Relaxed structures from a DFT study of these cases:
- Si on Zr's site in Al3Zr (I4/mmm)
- Si on Al's site in Al3Zr (I4/mmm)

They can include metastable forms and reference structures, such as a clean host or a free molecule. Learned potentials proposed many of the starting structures, and made any amorphous part.

A periodic cell (Al150SiZr49), relaxed in r2SCAN:
200
Lattice="10.0055 -10.0055 -8.6106 10.0055 10.0055 8.6106 -10.0055 -10.0055 8.6106" pbc="T T T"
Al 8.004 -8.003 -6.448
Al 5.999 -12.007 -4.311
Al 8.004 -10.001 -4.311
Al 6.006 -8.007 -4.305
Al 10.003 -8.007 -4.305
Al 8.004 -6.006 -4.303
Al 12.003 -6.007 -4.304
Al 6.006 -6.006 -2.158
Al 10.003 -6.006 -2.158
Zr 3.999 -12.007 -2.054
Al 6.016 -10.018 -2.148
Zr 8.004 -8.001 -2.054
Zr 4.014 -8.016 -2.035
Zr 4.006 -4.007 -2.043
Zr 8.004 -4.001 -2.046
Zr 12.003 -4.007 -2.043
Al 0.003 -18.007 -0.002
Al 2.007 -16.002 0.003
Al 0.001 -14.007 -0.001
Al 4.02 -13.99 0.007
Al 2.004 -12.007 -0.007
Al 6.071 -12.007 0.048
Al 8.004 -10.073 0.048
Al 0.001 -10.007 -0.001
Al 4.02 -10.023 0.007
Al 2.007 -8.011 0.003
Al 6.021 -8.022 0.007
Al 9.988 -8.022 0.007
Al 0.003 -6.006 -0.002
Al 4.009 -6.009 0.003
Al 8.004 -6.006 -0.007
Al 12 -6.009 0.003
Al 2.004 -4.005 -0.002
Al 6.004 -4.003 -0.001
Al 10.004 -4.003 -0.001
Al 14.005 -4.005 -0.002
Al 0.004 -2.001 -0.004
Al 4.006 -2.001 0
Al 8.004 -2.001 -0.001
Al 12.003 -2.001 0
Al 16.005 -2.001 -0.004
Zr 0 -16.009 2.043
Zr 0.006 -12.007 2.043
Zr 3.983 -12.007 2.046
Zr 0 -8.004 2.043
Zr 4.009 -8.011 2.043
Zr 8.004 -7.985 2.046
Zr 0 -4.002 2.036
Zr 4.002 -4.002 2.043
Zr 8.004 -4.008 2.043
Zr 12.006 -4.002 2.043
Zr 0 0 2.036
Zr 4.002 0 2.043
Zr 8.004 0.006 2.043
Zr 12.006 0 2.043
Zr 16.009 0 2.036
Al 6.076 -10.079 2.13
Al -2.001 -14.006 2.163
Al 2.001 -14.012 2.163
Al -2.001 -10.007 2.163
Al 2.001 -10.001 2.163
Al -2.001 -6.005 2.163
Al 2.005 -6.007 2.165
Al 5.999 -6.003 2.163
Al 10.01 -6.003 2.163
Al -2.001 -2.001 2.16
Al 2.002 -2.001 2.163
Al 6.005 -2.001 2.163
Al 10.004 -2.001 2.163
Al 14.006 -2.001 2.163
Al 2.005 2.005 2.165
Al 5.999 2.001 2.163
Al 10.01 2.001 2.163
Al 14.004 2.005 2.165
Al -4.002 -14.01 4.305
Al 0 -14.01 4.305
Al 4.002 -14.017 4.294
Al -2.001 -12.007 4.304
Al 2.002 -12.007 4.31
Al 5.95 -12.007 4.321
Al -4.002 -10.003 4.305
Al 0 -10.003 4.305
Al 4.002 -9.996 4.294
Al 8.004 -9.953 4.321
Al -2.001 -8.002 4.308
Al 1.998 -8.001 4.307
Al 5.994 -8.004 4.294
Al 10.015 -8.004 4.294
Al -3.999 -6 4.306
Al -0.003 -6 4.306
Al 3.999 -6 4.307
Al 8.004 -6.004 4.31
Al 12.01 -6 4.307
Al -2.001 -4.007 4.3
Al 1.998 -3.999 4.306
Al 6.001 -4.002 4.305
Al 10.008 -4.002 4.305
Al 14.011 -3.999 4.306
Al 0.005 -2.001 4.3
Al 4 -2.001 4.308
Al 8.004 -2.001 4.304
Al 12.009 -2.001 4.308
Al 1.998 -0.003 4.306
Al 6.001 0 4.305
Al 10.008 0 4.305
Al 14.011 -0.003 4.306
Al 3.999 1.998 4.307
Al 8.004 2.002 4.31
Al 12.01 1.998 4.307
Al 5.994 4.002 4.294
Al 10.015 4.002 4.294
Al 14.011 3.999 4.307
Al -4.002 -12.007 6.448
Al 0 -12.007 6.448
Al 8.004 -4.002 6.448
Al 8.004 0 6.448
Al 3.994 -12.007 6.459
Al -4 -8.001 6.452
Al -0.003 -8.001 6.452
Al 3.997 -7.999 6.455
Al 8.004 -7.996 6.459
Al -3.99 -3.99 6.463
Al -0.012 -3.99 6.463
Al 3.999 -4 6.452
Al 12.009 -4 6.452
Zr -2.001 -2.001 6.542
Al -0.012 -0.012 6.463
Al 3.999 -0.003 6.452
Al 12.009 -0.003 6.452
Al 3.997 3.997 6.455
Al 8.004 3.994 6.459
Al 12.012 3.997 6.455
Zr -5.999 -10.001 6.568
Zr -2.001 -10.007 6.564
Zr 1.997 -10.001 6.568
Zr 6.001 -10.003 6.56
Zr -5.992 -5.992 6.575
Zr -2.001 -6.007 6.556
Zr 1.99 -5.992 6.575
Zr 5.999 -5.999 6.568
Zr 10.01 -5.999 6.568
Zr 2.005 -2.001 6.556
Zr 6.004 -2.001 6.564
Zr 10.004 -2.001 6.564
Zr 1.99 1.99 6.575
Zr 5.999 1.997 6.568
Zr 10.01 1.997 6.568
Zr 6.001 6.001 6.56
Zr 10.008 6.001 6.56
Al -8.001 -10.003 8.609
Al -4.001 -10.004 8.61
Al -0.001 -10.004 8.61
Al 3.999 -10.003 8.609
Al 8.004 -10.002 8.607
Al -5.996 -7.999 8.613
Al -2.001 -8.001 8.604
Al 1.994 -7.999 8.613
Al 6 -8.001 8.609
Al -3.985 -5.985 8.618
Al -0.017 -5.985 8.618
Al 3.996 -5.996 8.613
Al 8.004 -6 8.611
Al 1.983 -3.985 8.618
Al 6.002 -4.001 8.61
Al 3.999 -2.001 8.604
Al 8.004 -2.001 8.61
Al 1.983 -0.017 8.618
Al 6.002 -0.001 8.61
Al 3.996 1.994 8.613
Al 8.004 1.997 8.611
Al 6 3.999 8.609
Al 8.004 6 8.607
Al -2.001 -3.934 8.659
Al -0.068 -2.001 8.659
Zr 6.003 6.003 10.647
Zr -5.996 -5.996 10.654
Zr -2.001 -6.022 10.657
Zr 1.994 -5.996 10.654
Zr 6.004 -6.003 10.654
Al -3.929 -3.929 10.741
Al -0.073 -3.929 10.741
Zr 2.02 -2.001 10.657
Zr 5.998 -2.001 10.654
Al -0.073 -0.073 10.741
Zr 1.994 1.994 10.654
Zr 6.004 2.001 10.654
Al 4.002 -4.007 10.774
Al 4.002 0.005 10.774
Al 3.998 3.998 10.775
Si -2.001 -2.001 11.203
Al -2.001 -4.055 12.932
Al 2.002 -4.011 12.905
Al 0.053 -2.001 12.932
Al 4.002 -2.001 12.921
Al 2.002 0.009 12.905
Al 4.006 2.004 12.918
Al -2.001 -2.001 15.074
Al 2.009 -2.001 15.07
Al 2.006 2.006 15.065
Zr 0.003 0.003 15.17

A periodic cell (Al149SiZr50), relaxed in r2SCAN:
200
Lattice="10.0055 -10.0055 -8.6106 10.0055 10.0055 8.6106 -10.0055 -10.0055 8.6106" pbc="T T T"
Zr 9.965 -10.005 -6.6
Al 8.004 -7.98 -6.414
Al 11.997 -8.01 -6.449
Al 5.999 -12.006 -4.305
Al 8.004 -10.005 -4.306
Al 5.999 -8.005 -4.305
Al 10.01 -8.005 -4.305
Al 8.004 -5.996 -4.302
Al 12.006 -6.003 -4.306
Al 6.003 -10.005 -2.158
Al 6.002 -6.002 -2.158
Al 10.007 -6.002 -2.158
Zr 8.004 -8.005 -2.051
Zr 4.004 -12.006 -2.048
Zr 4.004 -8.005 -2.048
Zr 4 -4 -2.046
Zr 8.004 -4.002 -2.047
Zr 12.009 -4 -2.046
Al 2.001 -16.006 0
Al 0.002 -14.004 0
Al 4.003 -14.007 0
Al 2.003 -12.006 0
Al 6.005 -12.007 0
Al 0 -10.005 0
Al 4.004 -10.005 0
Al 8.004 -10.005 0
Al 2.003 -8.005 0
Al 6.005 -8.004 0
Al 10.004 -8.004 0
Al 0.002 -6.007 0
Al 4.003 -6.003 0
Al 8.004 -6.004 0
Al 12.006 -6.003 0
Al 2.001 -4.005 0
Al 6.002 -4.002 0
Al 10.006 -4.002 0
Al 14.007 -4.005 0
Al 3.997 -2.001 0
Al 8.004 -2.001 0
Al 12.011 -2.001 0
Al 16.027 -2.016 0
Al 1.994 0 0
Al 6.001 0 0
Al 10.008 0 0
Al 14.015 0 0
Si 18.01 0 0
Zr 0 -16.008 2.044
Zr 0.001 -12.006 2.046
Zr 4.004 -12.006 2.048
Zr 0.001 -8.005 2.046
Zr 4.004 -8.005 2.048
Zr 0 -4.003 2.044
Zr 4 -4 2.046
Zr 8.004 -4.002 2.047
Zr 12.009 -4 2.046
Zr 3.995 0 2.044
Zr 8.004 0 2.045
Zr 12.014 0 2.044
Zr 16.049 0 2.01
Zr 8.004 -8.005 2.051
Al -2.001 -14.005 2.16
Al 2.003 -14.006 2.16
Al -2.001 -10.005 2.161
Al 2.002 -10.005 2.161
Al 6.003 -10.005 2.158
Al -2.001 -6.006 2.16
Al 2.003 -6.005 2.16
Al 6.002 -6.002 2.158
Al 10.007 -6.002 2.158
Al -2.001 -2.025 2.197
Al 1.991 -1.996 2.162
Al 6.001 -2 2.16
Al 10.007 -2 2.16
Al 14.017 -1.996 2.162
Al 6.001 2 2.16
Al 10.007 2 2.16
Al 14.017 1.996 2.162
Al -4.004 -14.005 4.306
Al 0.002 -14.005 4.306
Al 4.003 -14.008 4.306
Al -2.001 -12.006 4.306
Al 2.004 -12.006 4.307
Al 5.999 -12.006 4.305
Al -4.004 -10.005 4.307
Al 0.002 -10.005 4.307
Al 4.007 -10.005 4.307
Al 8.004 -10.005 4.306
Al -2.001 -8.005 4.306
Al 2.004 -8.005 4.307
Al 5.999 -8.005 4.305
Al 10.01 -8.005 4.305
Al -4.004 -6.006 4.306
Al 0.002 -6.006 4.306
Al 4.003 -6.003 4.306
Al 8.004 -5.996 4.302
Al 12.006 -6.003 4.306
Al -2.001 -4.009 4.309
Al 2.001 -4.003 4.305
Al 6.001 -3.999 4.305
Al 10.007 -3.999 4.305
Al 14.008 -4.003 4.305
Al 0.004 -2.001 4.306
Al 3.999 -2 4.303
Al 8.004 -2 4.304
Al 12.01 -2 4.303
Al 1.997 0 4.304
Al 6.002 0 4.304
Al 10.007 0 4.304
Al 14.012 0 4.304
Al 3.999 2 4.303
Al 8.004 2 4.304
Al 12.01 2 4.303
Al 6.001 3.999 4.305
Al 10.007 3.999 4.305
Al 14.008 4.003 4.305
Al 4.012 -12.001 6.449
Al 4.012 -8.01 6.449
Al 8.004 -7.98 6.414
Al 11.997 -8.01 6.449
Al 4.001 0 6.449
Al 8.004 0 6.45
Al 12.008 0 6.449
Al -4.004 -12.006 6.45
Al 0.002 -12.006 6.45
Al -4.004 -8.005 6.45
Al 0.002 -8.005 6.45
Al -4.003 -4.003 6.453
Al 0.001 -4.003 6.453
Al 4.001 -4.001 6.45
Al 8.004 -3.999 6.45
Al 12.008 -4.001 6.45
Al 0 0 6.452
Al 4.001 4.001 6.45
Al 8.004 3.999 6.45
Al 12.008 4.001 6.45
Zr -6.011 -10.005 6.567
Zr -2.001 -10.005 6.566
Zr 2.008 -10.005 6.567
Zr 6.044 -10.005 6.6
Zr 9.965 -10.005 6.6
Zr -6.006 -6.005 6.565
Zr -2.001 -6.003 6.564
Zr 2.004 -6.005 6.565
Zr 6.004 -6.002 6.566
Zr 10.005 -6.002 6.566
Zr -2.001 -2 6.56
Zr 1.999 -2 6.563
Zr 6.002 -2 6.564
Zr 10.007 -2 6.564
Zr 1.999 2 6.563
Zr 6.002 2 6.564
Zr 10.007 2 6.564
Zr 6.004 6.002 6.566
Zr 10.005 6.002 6.566
Al -6.008 -8.005 8.611
Al -2.001 -8.004 8.611
Al 2.006 -8.005 8.611
Al 6.021 -7.99 8.611
Al 9.988 -7.99 8.611
Al -4.003 -6.004 8.611
Al 0.001 -6.004 8.611
Al 4.002 -6 8.611
Al 8.004 -5.99 8.611
Al -2.001 -4.002 8.611
Al 2.001 -4.002 8.611
Al 6.001 -3.999 8.611
Al -0.001 -2.001 8.611
Al 4 -2.001 8.611
Al 8.004 -2.001 8.611
Al 1.999 0 8.611
Al 6.003 0 8.611
Al 4 2.001 8.611
Al 8.004 2.001 8.611
Al 6.001 3.999 8.611
Al 8.004 5.99 8.611
Al 9.988 7.99 8.611
Zr -6.006 -6.005 10.656
Zr -2.001 -6.003 10.657
Zr 2.004 -6.005 10.656
Zr 6.004 -6.002 10.655
Zr -2.001 -2 10.661
Zr 1.999 -2 10.659
Zr 6.002 -2 10.657
Zr 1.999 2 10.659
Zr 6.002 2 10.657
Zr 6.004 6.002 10.655
Al -4.003 -4.003 10.769
Al 0.001 -4.003 10.769
Al 4.001 -4.001 10.771
Al 0 0 10.769
Al 4.001 0 10.772
Al 4.001 4.001 10.771
Al -2.001 -4.009 12.913
Al 2.001 -4.003 12.916
Al 0.004 -2.001 12.915
Al 3.999 -2 12.918
Al 1.997 0 12.917
Al 3.999 2 12.918
Al -2.001 -2.025 15.024
Al 1.991 -1.996 15.059

A periodic cell (Al149SiZr50), relaxed in r2SCAN:
200
Lattice="10.0055 -10.0055 -8.6106 10.0055 10.0055 8.6106 -10.0055 -10.0055 8.6106" pbc="T T T"
Al 8.004 -8.004 -6.451
Al 6.003 -12.007 -4.305
Al 8.004 -10.005 -4.305
Al 6.003 -8.004 -4.305
Al 10.005 -8.004 -4.306
Al 8.004 -6.004 -4.306
Al 12.007 -6.004 -4.306
Al 6.003 -10.005 -2.16
Al 6.003 -6.003 -2.162
Al 10.005 -6.003 -2.163
Zr 4.003 -12.007 -2.045
Zr 4.001 -8.003 -2.045
Zr 8.004 -8.005 -2.046
Zr 3.998 -4.003 -2.05
Zr 8.003 -4.002 -2.045
Zr 12.008 -4.002 -2.045
Al 2.001 -16.011 0
Al 0 -14.008 0
Al 4.005 -14.007 0
Al 2.002 -12.007 0
Al 6.008 -12.007 0.006
Al 0 -10.005 0
Al 4.005 -10.006 0
Al 8.001 -10.009 0.001
Al 2.001 -8.002 0
Al 6.004 -8.006 0
Al 10.005 -8.005 -0.001
Al 4 -6.002 0
Al 8.005 -6.005 0
Al 12.006 -6.005 0
Al 1.998 -4.006 -0.001
Al 6.002 -4.001 0
Al 10.005 -4.002 0
Al 14.009 -4.001 0
Al 0 -2.001 0
Al 4.001 -2.001 0.001
Al 8.004 -2.001 0
Al 12.007 -2.001 0
Al 16.01 -2.001 0.001
Al 6.002 -0.001 0
Al 10.005 0 0
Al 14.009 -0.001 0
Zr 0 -16.009 2.045
Zr 0 -12.007 2.045
Zr 4.003 -12.007 2.046
Zr 0 -8.004 2.045
Zr 4.003 -8.005 2.045
Zr 8.003 -8.008 2.05
Zr 0 -4.002 2.046
Zr 4.002 -4.002 2.046
Zr 8.004 -4.003 2.045
Zr 12.007 -4.003 2.045
Zr 0 0 2.046
Zr 4.002 0 2.046
Zr 8.004 0.001 2.045
Zr 12.007 0.001 2.045
Zr 16.009 0 2.046
Al 10.005 -9.988 2.119
Al -2.001 -14.008 2.161
Al 2.001 -14.008 2.161
Al -2.001 -10.005 2.161
Al 2.001 -10.005 2.161
Al 6.008 -10.011 2.161
Al -2.001 -6.003 2.16
Al 2.001 -6.003 2.16
Al 6.003 -6.004 2.162
Al 10.005 -6.005 2.16
Al -2.001 -2.001 2.16
Al 2.001 -2.001 2.16
Al 6.003 -2.001 2.163
Al 10.005 -2.001 2.161
Al 14.008 -2.001 2.163
Al 2.001 2.001 2.16
Al 6.003 2.002 2.162
Al 10.005 2.002 2.16
Al 14.008 2.002 2.162
Al -4.004 -14.009 4.304
Al 0 -14.008 4.305
Al 4.004 -14.009 4.304
Al -2.002 -12.007 4.305
Al 2.002 -12.007 4.305
Al 5.998 -12.007 4.304
Al -4.004 -10.004 4.304
Al 0 -10.005 4.305
Al 4.004 -10.004 4.304
Al 8.013 -10.014 4.305
Al -2.001 -8.004 4.305
Al 2.001 -8.004 4.305
Al 6.003 -8.004 4.305
Al 10.005 -7.999 4.306
Al -4.003 -6.004 4.305
Al 0 -6.004 4.305
Al 4.003 -6.004 4.305
Al 8.003 -6.005 4.306
Al 12.008 -6.005 4.306
Al -2.001 -4.002 4.305
Al 2.001 -4.002 4.305
Al 6.003 -4.002 4.306
Al 10.005 -4.003 4.305
Al 14.008 -4.002 4.306
Al 0 -2.001 4.305
Al 4.002 -2.001 4.306
Al 8.004 -2.001 4.306
Al 12.007 -2.001 4.306
Al 2.001 0 4.305
Al 6.003 0 4.306
Al 10.005 0.001 4.305
Al 14.008 0 4.306
Al 4.003 2.001 4.305
Al 8.003 2.003 4.306
Al 12.008 2.003 4.306
Al 6.003 4.002 4.305
Al 10.005 3.997 4.306
Al 14.008 4.002 4.305
Al 0 -12.007 6.45
Al -4.003 -8.004 6.449
Al 0 -8.005 6.447
Al 4.003 -8.004 6.449
Al 8.01 -8.009 6.449
Al 8.004 -4.002 6.45
Al 12.007 -4.002 6.45
Al 8.004 0 6.45
Al 12.007 0 6.45
Al 4.003 4.002 6.449
Al 8.01 4.007 6.449
Al 12.001 4.007 6.449
Al -4.003 -12.007 6.45
Al 4.003 -12.007 6.45
Al 7.987 -12.007 6.491
Al -4.002 -4.002 6.451
Al 0 -4.002 6.45
Al 4.002 -4.002 6.451
Al 0 0 6.45
Al 4.002 0 6.451
Zr 10.005 6.035 6.534
Zr -6.007 -10.004 6.561
Zr -2.002 -10.005 6.565
Zr 2.002 -10.005 6.565
Zr 6.007 -10.004 6.561
Zr -6.004 -6.004 6.566
Zr -2.001 -6.003 6.564
Zr 2.001 -6.003 6.564
Zr 6.004 -6.004 6.566
Zr 10.005 -6.004 6.565
Zr -2.001 -2.001 6.565
Zr 2.001 -2.001 6.565
Zr 6.003 -2.001 6.566
Zr 10.005 -2.001 6.566
Zr 2.001 2.001 6.564
Zr 6.004 2.002 6.566
Zr 10.005 2.002 6.565
Zr 6.007 6.002 6.561
Al -8.008 -10.002 8.609
Al 8.008 -10.002 8.609
Al -6.005 -8.005 8.61
Al -2 -8.003 8.611
Al 2 -8.003 8.611
Al 6.005 -8.005 8.61
Al 10.005 -8.009 8.605
Al -4.001 -6.001 8.611
Al 0 -6.002 8.609
Al 4.001 -6.001 8.611
Al 8.005 -6.006 8.61
Al -2.004 -3.999 8.612
Al 2.004 -3.999 8.612
Al 6.001 -4.002 8.611
Al 0 -2.001 8.61
Al 3.997 -2.001 8.616
Al 8.004 -2.001 8.611
Al 2.004 -0.003 8.612
Al 6.001 0 8.611
Al 4.001 1.999 8.611
Al 8.005 2.004 8.61
Al 6.005 4.003 8.61
Al 10.005 4.007 8.605
Al 8.008 6 8.609
Zr -6.002 -6.002 10.655
Zr -2.002 -6 10.66
Zr 2.002 -6 10.66
Zr 6.002 -6.002 10.655
Al 0 -4.019 10.73
Zr -1.97 -2.001 10.688
Zr 1.97 -2.001 10.688
Zr 6.002 -2.001 10.656
Zr 2.002 1.997 10.66
Zr 6.002 2 10.655
Zr 6.004 6.003 10.657
Al -3.997 -3.996 10.772
Al 3.997 -3.996 10.772
Al 3.997 -0.006 10.772
Al 4.002 4.002 10.773
Al -1.993 -3.994 12.916
Al 1.993 -3.994 12.916
Si 0 -2.001 12.916
Al 4.008 -2.001 12.915
Al 1.993 -0.008 12.916
Al 4.003 2.002 12.916
Al 2.018 -2.001 15.102
Zr 0 -0.031 15.144
Al 1.995 1.996 15.06

A periodic cell (Al149SiZr50), relaxed in r2SCAN:
200
Lattice="10.0055 -10.0055 -8.6106 10.0055 10.0055 8.6106 -10.0055 -10.0055 8.6106" pbc="T T T"
Al 8.004 -8.003 -6.432
Al 6.002 -12.007 -4.296
Al 8.004 -10.004 -4.296
Al 6.001 -8.001 -4.301
Al 10.008 -8.001 -4.301
Al 8.004 -6 -4.303
Al 12.011 -6 -4.305
Al 6.001 -10.003 -2.158
Al 6.001 -6.001 -2.161
Al 10.008 -6.001 -2.161
Zr 4 -12.007 -2.045
Zr 3.998 -8 -2.046
Zr 8.004 -8.002 -2.045
Zr 3.995 -4 -2.046
Zr 8.004 -4.001 -2.045
Zr 12.013 -4 -2.046
Al 1.998 -16.014 -0.001
Al -0.001 -14.01 0
Al 4 -14.01 -0.002
Al 2 -12.007 0
Al 6.002 -12.007 -0.001
Al -0.001 -10.003 0
Al 4 -10.003 -0.002
Al 8.004 -10.004 -0.001
Al 1.998 -8 -0.001
Al 6.001 -8.002 -0.002
Al 10.008 -8.002 -0.002
Al 3.997 -6.001 -0.001
Al 8.004 -6.002 0
Al 12.011 -6.001 -0.001
Al 1.992 -4 -0.003
Al 6.001 -4.001 0
Al 10.008 -4.001 0
Al 14.017 -4 -0.003
Al 0.001 -2.001 0.039
Al 3.996 -2.001 0.001
Al 8.004 -2.001 0.001
Al 12.012 -2.001 0.001
Al 16.007 -2.001 0.039
Al 1.992 -0.002 -0.003
Al 6.001 -0.001 0
Al 10.008 -0.001 0
Al 14.017 -0.002 -0.003
Al 18.01 0.001 0.039
Zr 0 -16.011 2.045
Zr 0 -12.007 2.045
Zr 4.001 -12.007 2.043
Zr 0 -8.003 2.045
Zr 4.001 -8.004 2.045
Zr 8.004 -8.003 2.043
Zr 4 -4.002 2.045
Zr 8.004 -4.002 2.045
Zr 12.008 -4.002 2.045
Zr 4 0 2.045
Zr 8.004 0 2.045
Zr 12.008 0 2.045
Zr 0.002 -4.004 2.057
Zr 0.002 0.002 2.057
Zr 16.007 0.002 2.057
Al -2.001 -14.008 2.16
Al 2 -14.009 2.159
Al -2.001 -10.005 2.16
Al 2 -10.005 2.159
Al 6.002 -10.004 2.152
Al -2.001 -6.005 2.178
Al 2.002 -6.004 2.161
Al 6.002 -6.003 2.159
Al 10.006 -6.003 2.159
Al -2.001 -2.001 2.189
Al 2.003 -2.001 2.178
Al 6.003 -2.001 2.16
Al 10.006 -2.001 2.16
Al 14.006 -2.001 2.178
Al 2.002 2.002 2.161
Al 6.002 2 2.159
Al 10.006 2 2.159
Al 14.007 2.002 2.161
Al -4.003 -14.007 4.305
Al 0.001 -14.007 4.305
Al 4.008 -14.005 4.302
Al -2.001 -12.007 4.305
Al 2.004 -12.007 4.304
Al 6.007 -12.007 4.286
Al -4.003 -10.006 4.305
Al 0.001 -10.006 4.305
Al 4.008 -10.008 4.302
Al 8.004 -10.009 4.286
Al -2.001 -8.008 4.307
Al 2.005 -8.008 4.306
Al 6.006 -8.01 4.302
Al 10.003 -8.01 4.302
Al -4.005 -6.006 4.31
Al 0.003 -6.006 4.31
Al 4.006 -6.007 4.306
Al 8.004 -6.006 4.304
Al 12.003 -6.007 4.306
Al -2.001 -4.004 4.315
Al 2.004 -4.005 4.31
Al 6.004 -4.003 4.305
Al 10.005 -4.003 4.305
Al 14.005 -4.005 4.31
Al 0.002 -2.001 4.315
Al 4.005 -2.001 4.307
Al 8.004 -2.001 4.305
Al 12.003 -2.001 4.307
Al 2.004 0.003 4.31
Al 6.004 0.001 4.305
Al 10.005 0.001 4.305
Al 14.005 0.003 4.31
Al 4.006 2.005 4.306
Al 8.004 2.004 4.304
Al 12.003 2.005 4.306
Al 6.006 4.008 4.302
Al 10.003 4.008 4.302
Al 14.004 4.006 4.306
Al -4.005 -12.007 6.449
Al 0.002 -12.007 6.449
Al 4.005 -12.007 6.446
Al -4.005 -8.007 6.449
Al 0.003 -8.007 6.449
Al 4.015 -8.017 6.447
Al 8.004 -8.007 6.446
Al 4.005 -4.005 6.449
Al 8.004 -4.005 6.449
Al 12.004 -4.005 6.449
Al 4.005 0.003 6.449
Al 8.004 0.002 6.449
Al 12.004 0.003 6.449
Al 4.015 4.015 6.447
Al 8.004 4.005 6.446
Al 11.994 4.015 6.447
Al -4.005 -4.005 6.453
Al 0.002 -4.005 6.453
Al 0.002 0.002 6.453
Zr 6.051 -10.053 6.564
Zr -6.01 -10.008 6.564
Zr -2.001 -10.007 6.565
Zr 2.008 -10.008 6.564
Zr -6.008 -6.008 6.564
Zr -2.001 -6.005 6.566
Zr 2.005 -6.008 6.564
Zr 6.005 -6.01 6.564
Zr 10.003 -6.01 6.564
Zr -2.001 -2.001 6.567
Zr 2.003 -2.001 6.566
Zr 6.004 -2.001 6.565
Zr 10.004 -2.001 6.565
Zr 2.005 2.005 6.564
Zr 6.005 2.008 6.564
Zr 10.003 2.008 6.564
Zr 6.051 6.051 6.564
Zr 9.958 6.051 6.564
Al -6.008 -8.007 8.609
Al -2.001 -8.006 8.61
Al 2.006 -8.007 8.609
Al 6.005 -8.014 8.607
Al 10.004 -8.014 8.607
Al -4.004 -6.005 8.609
Al 0.002 -6.005 8.609
Al 4.005 -6.008 8.609
Al 8.004 -6.009 8.611
Al -2.001 -4.003 8.609
Al 2.003 -4.004 8.609
Al 6.005 -4.004 8.61
Al 0.001 -2.001 8.609
Al 4.004 -2.001 8.61
Al 8.004 -2.001 8.611
Al 2.003 0.002 8.609
Al 6.005 0.002 8.61
Al 4.005 2.006 8.609
Al 8.004 2.007 8.611
Al 6.005 4.011 8.607
Al 10.004 4.011 8.607
Al 8.004 6.002 8.65
Zr -6.004 -6.004 10.655
Zr -2.001 -6.005 10.654
Zr 2.002 -6.004 10.655
Zr 6.004 -6.005 10.656
Zr -2.001 -2.001 10.657
Zr 2.002 -2.001 10.654
Zr 6.003 -2.001 10.656
Zr 2.002 2.002 10.655
Zr 6.004 2.003 10.656
Zr 6.001 6.001 10.667
Al -4.003 -4.003 10.762
Al 0.001 -4.003 10.762
Al 4.003 -4.003 10.77
Al 0.001 0.001 10.762
Al 4.003 0.001 10.77
Al 4.001 4.001 10.771
Al -2.001 -3.998 12.897
Al 1.995 -3.999 12.913
Al -0.004 -2.001 12.897
Al 4 -2.001 12.915
Al 1.995 -0.003 12.913
Al 3.998 1.998 12.916
Al 1.998 -2.001 15.056
Al 1.989 1.989 15.058
Si -2.001 -2.001 15.249
Zr -0.048 -0.048 15.175
